Relaxed point defects in InTe3Li5 (Pnma)

Each is one defect in a periodic cell, named by the atoms that it adds and removes. Nearby atoms may have rearranged, and its site needn't be the most stable one. Unless it was free, the lattice is the bulk crystal's, which may come from another functional.

One Te vacancy (In12Li60Te35, charge +2), relaxed in r2SCAN+rVV10:
107
Lattice="0 0 -12.8823 0 -13.4041 0 -14.5431 0 0" pbc="T T T"
Li -6.284 -7.832 -12.467
Li -6.285 -3.336 -12.466
Li -6.303 -12.287 -12.435
Li -14.465 -12.288 -11.966
Te -9.013 -12.286 -11.903
Te -9.015 -7.847 -11.927
Te -9.014 -3.319 -11.925
In -11.551 -9.91 -11.846
In -11.559 -5.586 -11.778
In -11.544 -1.263 -11.841
Li -14.269 -7.802 -11.661
Li -14.264 -3.372 -11.66
Te -1.419 -10.032 -11.49
Te -1.431 -5.587 -11.491
Te -1.417 -1.139 -11.491
Li -4.249 -10.064 -11.418
Li -4.263 -5.584 -11.418
Li -4.248 -1.107 -11.418
Li -7.261 -10.026 -10.326
Li -7.242 -5.584 -10.25
Li -7.259 -1.145 -10.325
Li -2.424 -12.288 -10.143
Li -2.468 -7.781 -10.115
Li -2.466 -3.388 -10.114
Te -5.215 -12.287 -9.945
Te -5.249 -7.83 -9.95
Te -5.246 -3.338 -9.948
Te -12.498 -7.875 -9.36
Li -9.307 -12.29 -9.256
Li -9.653 -7.805 -9.271
Li -9.655 -3.368 -9.267
Te -12.5 -3.294 -9.349
Li -0.318 -9.759 -8.956
Li -0.113 -5.586 -9.01
Li -0.313 -1.412 -8.954
Te -8.641 -10.065 -7.869
Li -11.53 -5.586 -7.912
Te -8.639 -1.105 -7.869
Te -8.703 -5.587 -7.845
Li -6.967 -7.805 -7.651
Li -6.967 -3.367 -7.652
Li -6.869 -12.287 -7.611
Te -1.45 -12.287 -7.598
In -4.259 -10.02 -7.559
Li -11.298 -9.63 -7.594
Li -11.295 -1.543 -7.577
In -4.259 -1.148 -7.557
In -4.331 -5.582 -7.527
Te -1.712 -7.781 -7.443
Te -1.712 -3.39 -7.442
Li -13.577 -7.79 -6.847
Li -13.579 -3.382 -6.84
Li -13.5 -12.289 -6.694
Li -1.017 -10.051 -6.028
Li -1.016 -5.586 -5.969
Li -1.022 -1.123 -6.026
Te -12.882 -10.034 -5.439
Te -12.873 -5.588 -5.399
Te -12.892 -1.137 -5.429
In -10.229 -12.291 -5.291
In -10.246 -7.722 -5.288
Li -7.511 -5.586 -5.258
In -10.249 -3.46 -5.281
Li -7.547 -10.057 -5.239
Li -7.547 -1.112 -5.238
Te -5.832 -7.825 -5.059
Te -5.832 -3.345 -5.059
Te -5.82 -12.287 -5.037
Li -2.998 -12.291 -5.046
Li -3.028 -7.818 -4.933
Li -3.029 -3.358 -4.932
Li -0.055 -12.293 -3.799
Li -14.526 -7.816 -3.817
Li -14.524 -3.35 -3.815
Li -4.842 -10.058 -3.658
Li -4.844 -1.11 -3.658
Li -4.851 -5.584 -3.646
Te -2.054 -10.057 -3.521
Te -2.043 -5.586 -3.467
Te -2.058 -1.114 -3.52
Te -9.326 -10.054 -2.978
Te -9.321 -5.584 -3.002
Te -9.326 -1.12 -2.978
Li -12.121 -10.06 -2.814
Li -12.125 -5.587 -2.762
Li -12.119 -1.112 -2.808
Li -7.181 -12.289 -2.582
Li -7.167 -7.863 -2.587
Li -7.169 -3.313 -2.589
Li -10.275 -7.822 -1.56
Li -10.276 -3.349 -1.556
Te -13.122 -12.285 -1.458
Li -10.31 -12.287 -1.515
Te -13.076 -7.834 -1.354
Te -13.074 -3.337 -1.356
Li -0.315 -10.032 -1.25
Li -0.299 -5.582 -1.192
Li -0.313 -1.138 -1.25
In -3.054 -12.286 -1.143
In -3.042 -7.821 -1.097
In -3.042 -3.345 -1.092
Te -5.61 -10.067 -1.012
Te -5.637 -5.586 -1.003
Te -5.612 -1.106 -1.012
Li -8.291 -10.08 -0.463
Li -8.314 -5.584 -0.452
Li -8.291 -1.093 -0.462

One Te vacancy (In12Li60Te35), relaxed in r2SCAN+rVV10:
107
Lattice="0 0 -12.8823 0 -13.4041 0 -14.5431 0 0" pbc="T T T"
Li -6.352 -12.303 -12.399
Li -6.281 -7.846 -12.419
Li -6.26 -3.388 -12.437
In -11.799 -10.437 -11.957
Li -14.416 -12.335 -11.91
Te -8.943 -7.821 -11.86
Te -8.928 -3.42 -11.874
In -11.476 -5.519 -11.792
Te -9.066 -12.329 -11.747
Li -14.203 -7.823 -11.734
Li -14.15 -3.298 -11.738
Te -1.507 -10.015 -11.636
Te -1.416 -5.587 -11.554
Te -1.521 -1.186 -11.639
Li -4.293 -10.077 -11.405
Li -4.245 -5.608 -11.376
Li -4.297 -1.125 -11.407
Li -7.472 -5.575 -10.357
Li -7.424 -10.12 -10.329
Li -7.383 -1.135 -10.309
Li -2.39 -12.301 -10.226
Li -2.437 -7.786 -10.18
Li -2.439 -3.403 -10.174
Te -5.185 -12.303 -9.924
Te -5.209 -7.854 -9.881
Te -5.208 -3.347 -9.886
In -12.634 -12.319 -9.625
Te -12.495 -7.978 -9.399
Te -12.48 -3.168 -9.417
Li -9.706 -3.284 -9.27
Li -0.27 -9.749 -9.155
Li -9.698 -7.88 -9.247
Li -0.269 -1.445 -9.152
Li -0.021 -5.546 -9.109
Li -9.641 -12.319 -9.02
Li -11.549 -5.57 -7.997
Te -0.999 -12.303 -7.87
Te -8.743 -5.594 -7.855
Te -8.612 -10.055 -7.795
Te -8.6 -1.15 -7.788
Li -11.375 -10.023 -7.729
Li -11.388 -1.153 -7.741
Li -6.885 -12.302 -7.627
In -4.224 -9.956 -7.59
Li -6.996 -7.781 -7.642
Li -6.988 -3.423 -7.631
In -4.239 -1.242 -7.577
Te -1.66 -7.816 -7.515
In -4.268 -5.605 -7.531
Te -1.662 -3.372 -7.51
Li -13.507 -7.832 -6.909
Li -13.497 -3.356 -6.91
Li -13.089 -12.31 -6.712
Li -0.903 -10.113 -6.147
Li -0.965 -5.599 -6.058
Li -0.895 -1.089 -6.132
Te -12.831 -5.607 -5.487
In -10.236 -12.316 -5.427
Te -12.826 -9.983 -5.374
In -10.236 -7.819 -5.307
In -10.248 -3.389 -5.313
Te -12.818 -1.213 -5.349
Li -7.546 -10.078 -5.189
Li -7.573 -5.602 -5.227
Li -7.54 -1.135 -5.184
Li -3.043 -12.308 -5.091
Te -5.816 -7.842 -5.061
Te -5.84 -12.306 -5.013
Li -2.994 -7.843 -5.005
Te -5.811 -3.365 -5.046
Li -2.989 -3.369 -4.99
Li -14.496 -12.28 -3.907
Li -14.471 -7.842 -3.893
Li -14.44 -3.402 -3.892
Te -2.045 -10.108 -3.656
Li -4.821 -5.609 -3.65
Li -4.836 -10.082 -3.642
Te -2.021 -5.61 -3.573
Li -4.836 -1.12 -3.634
Te -2.042 -1.096 -3.638
Te -9.301 -10.101 -2.93
Te -9.291 -5.615 -2.927
Te -9.293 -1.135 -2.928
Li -12.08 -10.07 -2.771
Li -12.096 -5.611 -2.821
Li -12.07 -1.163 -2.733
Li -7.25 -12.315 -2.582
Li -7.231 -7.906 -2.572
Li -7.245 -3.318 -2.566
Te -13.13 -12.306 -1.474
Li -10.302 -12.347 -1.441
Li -10.289 -7.87 -1.438
Te -13.112 -7.835 -1.435
Te -13.091 -3.39 -1.428
Li -10.287 -3.359 -1.439
Li -0.323 -10.054 -1.349
Li -0.288 -5.597 -1.276
Li -0.288 -1.178 -1.324
In -3.058 -12.323 -1.193
In -3.031 -7.863 -1.158
In -3.02 -3.352 -1.171
Te -5.633 -10.084 -0.988
Te -5.541 -5.627 -0.984
Te -5.645 -1.128 -0.981
Li -8.362 -10.105 -0.366
Li -8.227 -5.628 -0.43
Li -8.39 -1.131 -0.352

One Te vacancy (In12Li60Te35, charge +1, atomic moments summing to 0.3 μB), relaxed in r2SCAN+rVV10:
107
Lattice="0 0 -12.8823 0 -13.4041 0 -14.5431 0 0" pbc="T T T"
Li -6.228 -12.287 -12.493
Li -6.245 -7.798 -12.441
Li -6.244 -3.368 -12.443
Te -8.918 -3.336 -11.85
In -11.442 -10.079 -11.828
Te -8.92 -7.826 -11.85
In -11.53 -5.59 -11.794
In -11.455 -1.105 -11.832
Li -14.279 -12.288 -11.668
Li -14.272 -7.834 -11.686
Li -14.267 -3.331 -11.683
Te -1.457 -10.061 -11.481
Te -1.419 -5.582 -11.496
Te -1.457 -1.11 -11.481
Li -4.263 -10.043 -11.402
Li -4.222 -5.583 -11.424
Li -4.265 -1.124 -11.404
Li -7.289 -5.59 -10.263
Li -7.124 -9.81 -10.156
Li -7.132 -1.367 -10.159
Li -2.491 -12.285 -10.103
Li -2.396 -7.81 -10.085
Li -2.398 -3.353 -10.085
Te -5.362 -12.286 -9.978
Te -5.181 -7.778 -9.92
Te -5.183 -3.389 -9.92
Te -12.443 -12.288 -9.443
Te -12.486 -7.854 -9.449
Te -12.483 -3.324 -9.443
Li -9.651 -12.29 -9.266
Li -9.696 -7.815 -9.222
Li -9.694 -3.362 -9.222
Li -0.066 -10.047 -9.04
Li -0.049 -5.57 -9.045
Li -0.066 -1.122 -9.037
Li -11.524 -5.59 -7.97
Li -11.509 -10.056 -7.948
Te -8.692 -10.056 -7.884
Li -11.508 -1.111 -7.949
Te -8.692 -1.117 -7.883
Te -8.71 -5.588 -7.828
Li -6.979 -12.289 -7.633
Li -6.971 -7.795 -7.627
Li -6.969 -3.38 -7.627
Te -1.676 -12.287 -7.479
In -4.245 -10.024 -7.508
In -4.226 -5.584 -7.479
In -4.245 -1.143 -7.508
Te -1.671 -7.821 -7.437
Te -1.667 -3.348 -7.437
Li -13.525 -12.286 -6.92
Li -13.522 -7.829 -6.903
Li -13.52 -3.342 -6.898
Li -1.013 -10.064 -6.011
Li -0.998 -5.587 -6
Li -1.011 -1.107 -6.011
Te -12.871 -10.061 -5.46
Te -12.847 -5.587 -5.464
Te -12.869 -1.108 -5.46
In -10.31 -12.291 -5.359
In -10.296 -7.799 -5.335
In -10.296 -3.371 -5.34
Li -7.602 -10.061 -5.23
Li -7.579 -5.584 -5.214
Li -7.601 -1.108 -5.229
Te -5.864 -12.286 -5.036
Li -3.04 -12.289 -4.97
Te -5.862 -7.832 -5.034
Te -5.858 -3.336 -5.032
Li -3.034 -7.824 -4.945
Li -3.031 -3.351 -4.946
Li -14.518 -12.286 -3.869
Li -14.519 -7.843 -3.85
Li -14.524 -3.335 -3.848
Li -4.858 -5.585 -3.66
Li -4.879 -10.06 -3.631
Li -4.876 -1.105 -3.634
Te -2.072 -10.058 -3.498
Te -2.049 -5.586 -3.485
Te -2.071 -1.11 -3.501
Te -9.365 -10.064 -2.918
Te -9.332 -5.583 -2.933
Te -9.366 -1.104 -2.921
Li -12.161 -10.054 -2.806
Li -12.131 -5.585 -2.793
Li -12.162 -1.118 -2.805
Li -7.278 -12.287 -2.604
Li -7.242 -7.826 -2.575
Li -7.237 -3.341 -2.574
Li -10.397 -12.286 -1.562
Li -10.298 -7.81 -1.475
Li -10.299 -3.358 -1.475
Te -13.171 -12.286 -1.402
Te -13.117 -7.835 -1.381
Te -13.119 -3.333 -1.38
Li -0.334 -10.051 -1.209
Li -0.289 -5.587 -1.204
Li -0.335 -1.115 -1.209
In -3.029 -12.284 -1.112
In -3.024 -7.8 -1.106
In -3.026 -3.365 -1.108
Te -5.666 -10.056 -0.981
Te -5.593 -5.585 -1.015
Te -5.669 -1.113 -0.988
Li -8.346 -10.052 -0.416
Li -8.27 -5.583 -0.424
Li -8.347 -1.113 -0.416

One Te vacancy (In12Li60Te35, charge -2, atomic moments summing to 0.8 μB), loosely relaxed in r2SCAN+rVV10:
107
Lattice="0 0 -12.8823 0 -13.4041 0 -14.5431 0 0" pbc="T T T"
Li -6.232 -12.3 -12.455
Li -6.239 -7.816 -12.428
Li -6.24 -3.399 -12.442
Te -8.886 -12.338 -11.854
Te -8.899 -3.402 -11.874
Li -14.279 -12.358 -11.78
Te -8.886 -7.807 -11.842
In -11.472 -5.577 -11.771
In -11.615 -10.583 -11.686
Li -14.163 -7.863 -11.721
Li -14.13 -3.31 -11.723
Te -1.463 -10.049 -11.578
Te -1.478 -1.168 -11.577
Te -1.378 -5.598 -11.524
Li -4.248 -10.054 -11.387
Li -4.209 -5.605 -11.406
Li -4.257 -1.148 -11.385
Li -7.371 -10.103 -10.356
Li -7.388 -1.146 -10.356
Li -7.392 -5.576 -10.35
Li -2.348 -12.303 -10.143
Li -2.38 -7.817 -10.146
Li -2.383 -3.385 -10.142
Te -5.162 -12.301 -9.931
Te -5.167 -7.823 -9.919
Te -5.174 -3.383 -9.926
In -12.522 -12.279 -9.503
Te -12.458 -7.813 -9.416
Te -12.456 -3.361 -9.428
Li -9.692 -3.329 -9.271
Li -9.659 -12.31 -9.184
Li -9.675 -7.848 -9.236
Li -14.529 -1.177 -9.176
Li -0.024 -10.026 -9.146
Li -14.444 -5.565 -9.127
Li -11.509 -5.582 -7.963
Li -11.488 -1.104 -7.968
Li -11.49 -10.063 -7.909
Te -8.602 -10.038 -7.836
Te -8.681 -5.595 -7.839
Te -8.615 -1.157 -7.834
Li -6.928 -12.304 -7.65
Li -6.928 -7.801 -7.646
Li -6.933 -3.391 -7.643
Te -1.625 -12.302 -7.493
In -4.231 -10.069 -7.548
Te -1.66 -7.839 -7.498
In -4.224 -5.595 -7.55
Te -1.662 -3.363 -7.496
In -4.231 -1.111 -7.542
Li -13.439 -12.264 -6.89
Li -13.515 -7.831 -6.93
Li -13.509 -3.373 -6.936
Li -0.985 -10.064 -6.069
Li -0.982 -5.602 -6.074
Li -0.985 -1.135 -6.073
In -10.447 -12.297 -5.89
Te -12.848 -5.604 -5.468
Te -12.881 -10.005 -5.392
Te -12.873 -1.17 -5.439
In -10.276 -7.871 -5.307
In -10.295 -3.338 -5.323
Li -7.607 -10.098 -5.202
Li -7.598 -5.602 -5.203
Li -7.611 -1.107 -5.203
Te -5.848 -12.305 -5.017
Li -3.031 -12.305 -5.017
Te -5.856 -7.84 -5.017
Li -3.03 -7.835 -5.009
Te -5.86 -3.369 -5.014
Li -3.032 -3.372 -5.008
Li -14.49 -12.287 -3.912
Li -14.472 -7.824 -3.906
Li -14.469 -3.393 -3.912
Li -4.845 -5.603 -3.656
Li -4.861 -10.069 -3.645
Te -2.067 -10.074 -3.565
Te -2.051 -5.601 -3.578
Li -4.861 -1.135 -3.642
Te -2.064 -1.128 -3.567
Te -9.311 -10.065 -2.918
Te -9.336 -5.619 -2.915
Te -9.311 -1.153 -2.929
Li -12.095 -10.08 -2.763
Li -12.125 -5.607 -2.805
Li -12.096 -1.132 -2.803
Li -7.347 -12.305 -2.614
Li -7.293 -7.884 -2.571
Li -7.3 -3.338 -2.572
Te -13.146 -12.32 -1.465
Te -13.148 -7.826 -1.453
Te -13.124 -3.365 -1.454
Li -10.312 -12.325 -1.449
Li -10.334 -7.907 -1.361
Li -10.315 -3.344 -1.412
Li -0.287 -10.068 -1.287
Li -0.306 -5.592 -1.271
Li -0.284 -1.154 -1.28
In -3.01 -12.309 -1.143
In -3.002 -7.869 -1.13
In -2.999 -3.345 -1.137
Te -5.582 -10.053 -0.991
Te -5.551 -5.614 -1.011
Te -5.587 -1.15 -0.989
Li -8.318 -10.072 -0.389
Li -8.236 -5.615 -0.428
Li -8.319 -1.16 -0.406

One Te vacancy (In12Li60Te35, charge -4), loosely relaxed in r2SCAN+rVV10:
107
Lattice="0 0 -12.8823 0 -13.4041 0 -14.5431 0 0" pbc="T T T"
Li -6.093 -12.303 -12.482
Li -6.235 -3.408 -12.459
Li -6.185 -7.797 -12.445
Te -8.686 -12.348 -11.887
Te -8.888 -3.388 -11.894
Te -8.799 -7.78 -11.797
In -11.446 -5.585 -11.803
Li -14.097 -12.391 -11.689
Li -14.115 -7.878 -11.728
Li -14.115 -3.333 -11.73
Te -1.427 -10.051 -11.558
Te -1.428 -1.16 -11.553
In -11.488 -10.718 -11.517
Te -1.351 -5.596 -11.496
Li -4.193 -10.046 -11.365
Li -4.177 -5.603 -11.433
Li -4.207 -1.157 -11.362
Li -7.311 -10.095 -10.359
Li -7.362 -5.568 -10.373
Li -7.349 -1.117 -10.392
Li -2.221 -12.298 -10.066
Li -2.333 -7.827 -10.122
Li -2.356 -3.37 -10.124
Te -5.156 -3.399 -9.963
Te -5.094 -12.301 -9.922
Te -5.119 -7.806 -9.941
In -12.462 -12.284 -9.351
Te -12.451 -7.685 -9.407
Te -12.444 -3.424 -9.438
Li -14.147 -1.088 -9.411
Li -9.711 -12.341 -9.344
Li -14.289 -10.071 -9.28
Li -9.671 -3.328 -9.292
Li -9.66 -7.827 -9.222
Li -14.423 -5.549 -9.102
Li -11.566 -10.012 -8.089
Li -11.516 -1.128 -8.118
Te -8.565 -10.014 -7.87
Li -11.482 -5.556 -7.915
Te -8.647 -5.571 -7.855
Te -8.576 -1.162 -7.89
Li -6.954 -12.293 -7.681
Li -6.889 -3.365 -7.671
Li -6.891 -7.797 -7.648
In -4.272 -10.1 -7.506
Te -1.68 -7.814 -7.467
In -4.217 -5.583 -7.543
Te -1.694 -3.392 -7.48
In -4.268 -1.05 -7.481
Te -1.813 -12.291 -7.36
Li -13.606 -12.246 -7.003
Li -13.529 -3.36 -6.956
Li -13.525 -7.802 -6.937
In -10.588 -12.271 -6.296
Li -1.013 -10.044 -6.066
Li -1.025 -1.148 -6.089
Li -0.986 -5.593 -6.049
Te -12.925 -1.167 -5.46
Te -12.914 -9.979 -5.414
Te -12.86 -5.577 -5.446
In -10.312 -7.917 -5.25
In -10.3 -3.296 -5.336
Li -7.715 -10.119 -5.2
Li -7.607 -5.57 -5.227
Li -7.701 -1.064 -5.227
Te -5.899 -12.295 -4.996
Te -5.911 -7.83 -4.98
Li -3.075 -7.821 -4.99
Li -3.054 -3.374 -5.002
Te -5.877 -3.344 -5.014
Li -3.088 -12.298 -4.917
Li -14.476 -12.334 -3.994
Li -14.491 -7.846 -3.951
Li -14.437 -3.367 -3.939
Li -4.871 -5.591 -3.658
Li -4.906 -10.048 -3.637
Te -2.068 -5.586 -3.577
Li -4.899 -1.128 -3.64
Te -2.102 -1.147 -3.554
Te -2.103 -10.055 -3.544
Te -9.318 -5.522 -2.982
Te -9.335 -1.115 -2.916
Li -12.152 -10.107 -2.811
Te -9.356 -10.019 -2.838
Li -12.081 -5.647 -2.769
Li -12.109 -1.094 -2.834
Li -7.519 -12.272 -2.65
Li -7.486 -7.813 -2.592
Li -7.383 -3.339 -2.633
Te -13.239 -12.339 -1.518
Te -13.229 -7.821 -1.487
Te -13.127 -3.364 -1.461
Li -10.314 -3.312 -1.43
Li -10.4 -12.215 -1.283
Li -0.298 -10.084 -1.268
Li -0.332 -5.577 -1.268
Li -0.296 -1.164 -1.284
In -2.938 -12.311 -1.107
In -2.97 -7.898 -1.101
In -2.994 -3.337 -1.119
Te -5.519 -10.036 -0.974
Te -5.553 -5.598 -1.022
Te -5.527 -1.178 -0.978
Li -10.782 -8.73 -0.587
Li -8.269 -5.62 -0.469
Li -8.234 -10.059 -0.361
Li -8.269 -1.164 -0.436

One Te vacancy (In12Li60Te35, charge -3, atomic moments summing to 0.4 μB), loosely relaxed in r2SCAN+rVV10:
107
Lattice="0 0 -12.8823 0 -13.4041 0 -14.5431 0 0" pbc="T T T"
Li -6.173 -12.3 -12.471
Li -6.241 -3.402 -12.457
Li -6.182 -7.801 -12.447
Te -8.802 -12.349 -11.861
Te -8.897 -3.395 -11.896
Te -8.795 -7.776 -11.8
In -11.441 -5.557 -11.812
Li -14.176 -12.375 -11.735
Li -14.112 -7.879 -11.748
Li -14.126 -3.326 -11.727
In -11.49 -10.586 -11.575
Te -1.446 -1.166 -11.559
Te -1.407 -10.064 -11.54
Te -1.354 -5.601 -11.51
Li -4.194 -10.054 -11.377
Li -4.183 -5.6 -11.422
Li -4.225 -1.15 -11.38
Li -7.303 -10.067 -10.355
Li -7.374 -5.57 -10.373
Li -7.37 -1.115 -10.385
Li -2.292 -12.31 -10.104
Li -2.337 -7.825 -10.131
Li -2.362 -3.377 -10.133
Te -5.13 -12.297 -9.936
Te -5.119 -7.814 -9.936
Te -5.167 -3.384 -9.949
In -12.443 -12.324 -9.43
Te -12.443 -7.779 -9.413
Te -12.449 -3.408 -9.434
Li -9.678 -3.325 -9.288
Li -14.302 -1.094 -9.3
Li -9.643 -12.256 -9.249
Li -14.435 -10.038 -9.166
Li -9.645 -7.828 -9.224
Li -14.431 -5.572 -9.113
Li -11.457 -10.048 -8.046
Li -11.524 -1.139 -7.995
Te -8.548 -10.01 -7.852
Li -11.486 -5.581 -7.933
Te -8.599 -1.149 -7.881
Te -8.658 -5.574 -7.85
Li -6.928 -12.296 -7.666
Li -6.917 -3.369 -7.666
Li -6.886 -7.78 -7.645
In -4.216 -5.578 -7.552
In -4.266 -10.083 -7.522
Te -1.659 -7.822 -7.478
Te -1.679 -3.381 -7.486
In -4.247 -1.081 -7.529
Te -1.733 -12.287 -7.424
Li -13.536 -12.34 -6.965
Li -13.508 -7.818 -6.937
Li -13.524 -3.372 -6.944
In -10.518 -12.284 -6.131
Li -1.016 -10.055 -6.057
Li -0.988 -5.594 -6.056
Li -1.019 -1.143 -6.08
Te -12.903 -10.03 -5.471
Te -12.856 -5.594 -5.458
Te -12.916 -1.183 -5.437
In -10.278 -3.34 -5.323
Li -7.675 -10.099 -5.188
In -10.292 -7.88 -5.243
Li -7.592 -5.572 -5.227
Li -7.669 -1.072 -5.227
Te -5.88 -12.29 -5.007
Li -3.068 -12.29 -4.961
Te -5.895 -7.825 -4.986
Li -3.068 -7.824 -4.999
Li -3.048 -3.367 -5.001
Te -5.869 -3.339 -5.032
Li -14.491 -12.337 -3.959
Li -14.516 -7.835 -3.964
Li -14.445 -3.377 -3.921
Li -4.871 -5.584 -3.66
Li -4.895 -10.049 -3.634
Te -2.069 -5.589 -3.576
Li -4.891 -1.12 -3.643
Te -2.093 -1.134 -3.557
Te -2.095 -10.059 -3.548
Te -9.315 -5.533 -2.98
Te -9.356 -10.026 -2.856
Te -9.327 -1.115 -2.931
Li -12.156 -10.112 -2.842
Li -12.086 -5.644 -2.778
Li -12.102 -1.108 -2.815
Li -7.48 -12.273 -2.66
Li -7.469 -7.823 -2.592
Li -7.364 -3.325 -2.634
Te -13.199 -12.336 -1.495
Te -13.239 -7.827 -1.522
Te -13.117 -3.367 -1.454
Li -10.375 -12.245 -1.356
Li -10.307 -3.312 -1.444
Li -0.3 -10.089 -1.269
Li -0.322 -5.574 -1.275
Li -0.289 -1.16 -1.282
In -2.978 -12.31 -1.12
In -2.972 -7.865 -1.115
In -3.006 -3.336 -1.12
Te -5.54 -10.052 -0.973
Te -5.547 -5.596 -1.019
Te -5.56 -1.161 -0.982
Li -10.743 -8.634 -0.679
Li -8.258 -5.619 -0.471
Li -8.256 -10.067 -0.362
Li -8.301 -1.157 -0.433

One Te vacancy (In12Li60Te35, charge -1, atomic moments summing to 0.4 μB), loosely relaxed in r2SCAN+rVV10:
107
Lattice="0 0 -12.8823 0 -13.4041 0 -14.5431 0 0" pbc="T T T"
Li -6.339 -12.299 -12.39
Li -6.244 -7.84 -12.41
Li -6.24 -3.377 -12.428
Li -14.361 -12.382 -11.88
Te -8.901 -3.398 -11.857
Li -14.188 -7.821 -11.759
Te -8.896 -7.81 -11.83
In -11.466 -5.54 -11.809
Li -14.151 -3.317 -11.752
Te -9.046 -12.333 -11.729
In -11.804 -10.432 -11.706
Te -1.471 -10.033 -11.618
Te -1.418 -5.59 -11.567
Te -1.525 -1.197 -11.639
Li -4.262 -10.076 -11.401
Li -4.231 -5.605 -11.362
Li -4.291 -1.125 -11.397
Li -7.41 -10.101 -10.313
Li -7.441 -5.582 -10.345
Li -7.437 -1.135 -10.316
Li -2.358 -12.313 -10.214
Li -2.398 -7.801 -10.177
Li -2.406 -3.392 -10.169
Te -5.171 -12.298 -9.909
Te -5.174 -7.857 -9.875
Te -5.191 -3.348 -9.875
In -12.655 -12.413 -9.569
Te -12.48 -7.844 -9.421
Te -12.461 -3.371 -9.443
Li -9.699 -3.338 -9.258
Li -0.144 -9.815 -9.16
Li -9.685 -7.849 -9.228
Li -14.481 -5.561 -9.152
Li -0.053 -1.321 -9.227
Li -9.698 -12.298 -9.02
Li -11.512 -5.589 -7.959
Li -11.464 -10.062 -7.894
Li -11.497 -1.178 -7.879
Te -1.16 -12.263 -7.756
Te -8.638 -10.04 -7.791
Te -8.691 -5.601 -7.833
Te -8.649 -1.159 -7.79
Li -6.92 -12.305 -7.636
In -4.165 -10.015 -7.589
Li -6.958 -7.803 -7.624
Li -6.978 -3.399 -7.62
In -4.194 -1.215 -7.582
Te -1.641 -7.815 -7.521
In -4.241 -5.598 -7.523
Te -1.642 -3.368 -7.523
Li -13.493 -7.817 -6.924
Li -13.491 -3.397 -6.937
Li -13.157 -12.331 -6.745
Li -0.901 -1.104 -6.15
Li -0.909 -10.074 -6.127
Li -0.962 -5.596 -6.075
In -10.303 -12.324 -5.599
Te -12.833 -5.61 -5.467
Te -12.818 -9.986 -5.408
Te -12.82 -1.243 -5.388
In -10.244 -7.862 -5.291
In -10.253 -3.368 -5.305
Li -3.017 -12.292 -5.152
Li -7.577 -10.084 -5.179
Li -7.59 -5.604 -5.196
Li -7.577 -1.119 -5.183
Te -5.847 -12.302 -5.026
Te -5.836 -7.843 -5.025
Li -3.014 -7.84 -5.021
Te -5.832 -3.358 -5.026
Li -3.004 -3.364 -5.015
Li -14.53 -12.286 -3.908
Li -14.472 -7.818 -3.917
Li -14.449 -3.39 -3.916
Te -2.052 -1.092 -3.655
Li -4.845 -10.084 -3.64
Te -2.051 -10.092 -3.649
Li -4.838 -5.601 -3.643
Te -2.041 -5.602 -3.594
Li -4.844 -1.108 -3.641
Te -9.313 -10.087 -2.901
Te -9.303 -5.614 -2.888
Te -9.315 -1.127 -2.916
Li -12.096 -10.072 -2.77
Li -12.103 -5.604 -2.805
Li -12.09 -1.143 -2.76
Li -7.302 -12.305 -2.605
Li -7.281 -7.909 -2.558
Li -7.288 -3.304 -2.559
Te -13.162 -12.313 -1.495
Te -13.144 -7.823 -1.467
Li -10.342 -12.323 -1.399
Li -10.323 -7.883 -1.371
Te -13.117 -3.37 -1.449
Li -10.306 -3.347 -1.409
Li -0.311 -10.059 -1.336
Li -0.3 -5.588 -1.299
Li -0.303 -1.161 -1.336
In -3.042 -12.315 -1.192
In -3.01 -7.854 -1.156
In -3.013 -3.338 -1.169
Te -5.622 -10.083 -0.979
Te -5.526 -5.619 -0.973
Te -5.632 -1.117 -0.979
Li -8.216 -5.615 -0.408
Li -8.377 -1.121 -0.358
Li -8.363 -10.099 -0.343
